Relaxed structures: I4/m Ti5Te4(110) on Fm-3m HfN(100)

4 cells of Ti5Te4(110) on 10 of HfN(100), with [001] along [01-3]; the film is strained by −0.6% and −4.5% in the plane and +1.8% along its normal. The learned potential PET-MAD placed the film on the substrate, for up to three pairs of terminations. DFT then relaxed up to 6 Å on each side of the interface, with the rest of the substrate held and the rest of the film rigid, and the same atoms of each slab alone.

The interface (60 Hf, 60 N, 32 Te and 40 Ti atoms), relaxed in r2SCAN+rVV10:
192
Lattice="3.192 6.3839 0 -12.7679 6.3839 0 0 0 40.32" pbc="T T F"
N -6.377 3.192 7.083
N -3.185 3.192 7.083
N 0.007 3.192 7.083
N -12.761 6.384 7.083
N -9.569 6.384 7.083
N -6.377 6.384 7.083
N -3.185 6.384 7.083
N 0.007 6.384 7.083
N -9.569 9.576 7.083
N -6.377 9.576 7.083
Hf -1.591 1.596 7.285
Hf -7.975 4.788 7.285
Hf -4.783 4.788 7.285
Hf -1.591 4.788 7.285
Hf 1.601 4.788 7.285
Hf -11.167 7.98 7.285
Hf -7.975 7.98 7.285
Hf -4.783 7.98 7.285
Hf -1.591 7.98 7.285
Hf -7.975 11.172 7.285
N -1.592 1.595 9.423
Hf -6.382 3.191 9.444
Hf -3.19 3.191 9.444
Hf 0.002 3.191 9.444
N -7.976 4.787 9.423
N -4.784 4.787 9.423
N -1.592 4.787 9.423
N 1.6 4.787 9.423
Hf -12.766 6.383 9.444
Hf -9.574 6.383 9.444
Hf -6.382 6.383 9.444
Hf -3.19 6.383 9.444
Hf 0.002 6.383 9.444
N -11.168 7.979 9.423
N -7.976 7.979 9.423
N -4.784 7.979 9.423
N -1.592 7.979 9.423
Hf -9.574 9.575 9.444
Hf -6.382 9.575 9.444
N -7.976 11.171 9.423
N 0 0 11.696
Hf -1.596 1.596 11.696
N -6.384 3.192 11.696
N -3.192 3.192 11.696
N 0 3.192 11.696
Hf -7.98 4.788 11.696
Hf -4.788 4.788 11.696
Hf -1.596 4.788 11.696
Hf 1.596 4.788 11.696
N -9.576 6.384 11.696
N -6.384 6.384 11.696
N -3.192 6.384 11.696
N 0 6.384 11.696
Hf -11.172 7.98 11.696
Hf -7.98 7.98 11.696
Hf -4.788 7.98 11.696
Hf -1.596 7.98 11.696
N -9.576 9.576 11.696
N -6.384 9.576 11.696
Hf -7.98 11.172 11.696
N -1.592 1.6 13.942
N -7.986 4.786 13.945
N -4.794 4.777 13.903
N -1.592 4.787 13.886
N 1.602 4.793 13.914
N -11.173 7.982 13.909
N -7.986 7.977 13.903
N -4.785 7.983 13.898
N -1.589 7.984 13.894
N -7.972 11.17 13.906
Hf 0.002 0.005 13.995
Hf -3.186 3.189 13.983
Hf 0.009 3.194 13.976
Hf -9.577 6.39 13.979
Hf -6.386 6.382 13.984
Hf -3.196 6.381 13.978
Hf 0.009 6.391 13.982
Hf -9.575 9.579 13.996
Hf -6.389 9.565 13.98
Hf -3.197 9.573 13.987
Hf -4.784 4.777 16.176
Hf -1.569 4.799 16.158
Hf 1.595 4.812 16.2
Hf -4.813 7.95 16.172
Hf -11.162 7.99 16.196
Hf -7.966 7.962 16.18
Hf -1.592 7.974 16.162
Hf -7.988 11.186 16.188
N 0.003 0.026 16.33
Hf -1.577 1.633 16.252
N -3.188 3.194 16.298
N 0.02 3.211 16.297
Hf -7.993 4.761 16.272
N -9.578 6.379 16.257
N -6.395 6.351 16.304
N -3.196 6.378 16.279
N 0.023 6.4 16.284
N -9.57 9.582 16.294
N -6.389 9.567 16.282
N -3.201 9.562 16.293
N -1.576 4.824 18.274
N -4.8 4.764 18.431
Hf -3.187 6.35 18.441
N -8.015 7.941 18.373
N -4.775 7.923 18.377
N -11.146 8.024 18.402
N -1.627 7.965 18.358
Hf -9.546 9.583 18.448
N -7.999 11.213 18.37
Hf -0.002 0.045 18.545
N -1.554 1.656 18.547
Hf -3.163 3.245 18.534
N -7.989 4.718 18.539
N 1.654 4.821 18.475
Hf -6.367 6.341 18.546
Hf -9.556 6.356 18.474
Hf -0.006 6.447 18.528
Hf -6.41 9.493 18.518
Hf -3.196 9.512 18.48
Hf 0.041 3.281 18.552
Ti -8.167 4.45 20.769
Ti -1.35 2.208 20.927
Te -2.336 4.852 21.144
Te -0.782 8.111 21.205
Te -7.745 9.764 21.153
Te -9.634 6.633 21.283
Ti 0.275 5.612 21.434
Ti -6.959 7.13 21.505
Te -4.386 8.094 21.733
Te 1.172 3.091 21.797
Te 2.884 6.276 21.837
Te -5.817 4.743 21.933
Ti -2.209 6.867 23.14
Ti -3.72 3.638 23.192
Ti -9.353 8.533 23.166
Ti -7.755 11.587 23.169
Ti -0.922 4.172 23.542
Ti 0.715 7.422 23.538
Ti -8.062 5.84 23.57
Ti -6.468 9.033 23.572
Ti 0.313 1.612 23.944
Ti 1.905 4.765 23.936
Ti -5.228 6.478 23.939
Ti -3.665 9.571 23.963
Te -3.057 5.318 25.211
Te -10.239 6.91 25.194
Te -1.461 8.48 25.214
Te -8.653 10.104 25.255
Ti -2.086 2.832 25.85
Ti -0.49 6.024 25.85
Ti -7.672 7.62 25.85
Ti -6.076 10.812 25.85
Te 0.561 3.495 25.99
Te -6.621 5.091 25.99
Te 2.157 6.687 25.99
Te -5.025 8.283 25.99
Te -3.115 3.343 28.366
Te -1.519 6.535 28.366
Te -8.7 8.131 28.366
Te -7.104 11.323 28.366
Ti -0.468 4.009 28.51
Ti -7.65 5.605 28.51
Ti 1.128 7.201 28.51
Ti -6.054 8.797 28.51
Te 0.503 1.528 29.181
Te 2.099 4.72 29.181
Te -5.083 6.316 29.181
Te -3.487 9.508 29.181
Ti -2.878 5.217 30.389
Ti -10.06 6.813 30.389
Ti -1.282 8.409 30.389
Ti -8.464 10.005 30.389
Ti -1.649 2.61 30.769
Ti -0.053 5.802 30.769
Ti -7.235 7.398 30.769
Ti -5.639 10.59 30.769
Ti 1.156 3.197 31.278
Ti -6.026 4.793 31.278
Ti 2.752 6.389 31.278
Ti -4.43 7.985 31.278
Te -3.838 3.701 32.504
Te -2.242 6.893 32.504
Te -9.424 8.489 32.504
Te -7.828 11.681 32.504
Ti -1.226 4.39 32.787
Ti -8.408 5.986 32.787
Ti 0.37 7.582 32.787
Ti -6.812 9.178 32.787
Te -0.243 1.902 33.305
Te 1.353 5.094 33.305
Te -5.829 6.689 33.305
Te -4.233 9.881 33.305

The strained slab of I4/m Ti5Te4(110) alone (32 Te and 40 Ti atoms), relaxed in r2SCAN+rVV10:
72
Lattice="3.192 6.3839 0 -12.7679 6.3839 0 0 0 25.6" pbc="T T F"
Te -2.273 4.928 6.694
Te -9.456 6.524 6.693
Te -0.677 8.12 6.694
Te -7.858 9.715 6.695
Ti -1.286 2.44 7.221
Ti 0.309 5.631 7.222
Ti -6.874 7.225 7.221
Ti -5.275 10.421 7.221
Te 1.312 3.135 7.465
Te -5.869 4.73 7.465
Te 2.908 6.327 7.464
Te -4.275 7.923 7.464
Ti -3.723 3.659 8.722
Ti -2.129 6.851 8.721
Ti -9.31 8.447 8.722
Ti -7.715 11.639 8.721
Ti -0.86 4.222 9.206
Ti -8.042 5.818 9.206
Ti 0.736 7.414 9.206
Ti -6.446 9.01 9.206
Ti 0.382 1.604 9.577
Ti 1.978 4.796 9.577
Ti -5.203 6.393 9.577
Ti -3.609 9.583 9.577
Te -3.02 5.303 10.802
Te -10.202 6.898 10.801
Te -1.424 8.494 10.802
Te -8.606 10.091 10.802
Ti -2.052 2.826 11.471
Ti -0.456 6.018 11.471
Ti -7.638 7.614 11.471
Ti -6.042 10.806 11.471
Te 0.595 3.49 11.611
Te -6.587 5.086 11.611
Te 2.191 6.682 11.611
Te -4.991 8.278 11.611
Te -3.081 3.337 13.987
Te -1.485 6.529 13.987
Te -8.666 8.125 13.987
Te -7.07 11.317 13.987
Ti -0.434 4.003 14.131
Ti -7.616 5.599 14.131
Ti 1.162 7.195 14.131
Ti -6.02 8.791 14.131
Te 0.537 1.523 14.801
Te 2.133 4.715 14.801
Te -5.049 6.311 14.801
Te -3.453 9.503 14.801
Ti -2.844 5.211 16.009
Ti -10.026 6.807 16.009
Ti -1.248 8.403 16.009
Ti -8.43 9.999 16.009
Ti -1.615 2.604 16.389
Ti -0.018 5.796 16.389
Ti -7.2 7.392 16.389
Ti -5.604 10.584 16.389
Ti 1.19 3.192 16.898
Ti -5.992 4.787 16.898
Ti 2.786 6.383 16.898
Ti -4.396 7.979 16.898
Te -3.804 3.695 18.125
Te -2.207 6.887 18.125
Te -9.389 8.483 18.125
Te -7.793 11.675 18.125
Ti -1.192 4.385 18.407
Ti -8.374 5.981 18.407
Ti 0.404 7.576 18.407
Ti -6.778 9.172 18.407
Te -0.209 1.896 18.925
Te 1.387 5.088 18.925
Te -5.795 6.684 18.925
Te -4.199 9.876 18.925
